Relaxed surfaces of ZrSe5 (Cmcm)

Miller indices refer to the conventional cell with roughly a = 3.7 Å, b = 13.8 Å, c = 12.3 Å. A slab's termination, or an adsorbate's site, needn't be the most stable one. Unless it was free, the lattice is the bulk crystal's, which may come from another functional.

A (010) slab (20 Se and 4 Zr atoms), relaxed in r2SCAN+D4:
24
Lattice="3.7092 0 0 0 12.3764 0 0 0 27.2649" pbc="T T F"
Se 0 8.099 7.496
Se 0 10.465 7.496
Zr 1.855 9.282 9.115
Se 1.855 3.094 9.163
Se 0 0.745 9.706
Se 0 5.443 9.706
Se 1.855 6.928 10.585
Se 1.855 11.636 10.585
Se 0 9.282 11.127
Zr 0 3.094 11.178
Se 1.855 1.911 12.796
Se 1.855 4.277 12.796
Se 1.855 8.099 14.469
Se 1.855 10.465 14.469
Se 0 3.094 16.138
Zr 0 9.282 16.087
Se 1.855 0.74 16.68
Se 1.855 5.448 16.68
Se 0 6.933 17.559
Se 0 11.631 17.559
Zr 1.855 3.094 18.15
Se 1.855 9.282 18.102
Se 0 1.911 19.769
Se 0 4.277 19.769

A (041) slab (40 Se and 8 Zr atoms), relaxed in r2SCAN+D4 with the first 28 atoms held:
48
Lattice="3.7092 0 0 1.8546 25.7149 0 0 0 32.4779" pbc="T T F"
Se 1.855 17.232 12.258
Zr 3.709 13.377 12.733
Zr 1.855 19.891 13.038
Se 3.709 16.036 13.512
Se 1.855 2.164 14.208
Se 1.855 9.84 14.339
Se 3.709 21.469 14.275
Se 3.709 7.433 14.453
Se 1.855 13.922 14.671
Se 3.709 11.515 14.785
Se 3.709 25.601 14.849
Se 3.709 19.191 14.916
Se 1.855 5.319 15.612
Zr 3.709 1.464 16.086
Zr 1.855 7.978 16.391
Se 3.709 4.123 16.866
Se 3.709 9.556 17.629
Se 3.709 15.965 17.561
Se 3.709 23.642 17.693
Se 1.855 21.234 17.807
Se 1.855 2.009 18.025
Se 1.855 25.317 18.139
Se 3.709 13.688 18.203
Se 3.709 7.278 18.27
Se 3.709 19.121 18.966
Zr 1.855 15.265 19.44
Zr 3.709 21.78 19.745
Se 1.855 17.924 20.22
Se 3.711 0.304 7.534
Se 1.856 23.753 8.209
Zr 3.711 25.327 9.459
Se 1.855 14.074 10.852
Se 1.855 21.789 11.005
Se 3.71 19.357 11.097
Se 3.711 0.25 11.261
Se 1.855 11.798 11.497
Se 3.71 23.465 11.468
Se 3.708 11.723 21.045
Se 1.855 23.356 20.984
Se 1.854 9.281 21.142
Se 3.709 15.811 21.378
Se 1.854 13.39 21.492
Se 1.855 21.079 21.623
Se 3.708 7.159 22.285
Zr 3.708 9.832 23.09
Se 1.853 6.034 23.479
Se 1.854 11.328 24.415
Se 1.854 8.979 24.873
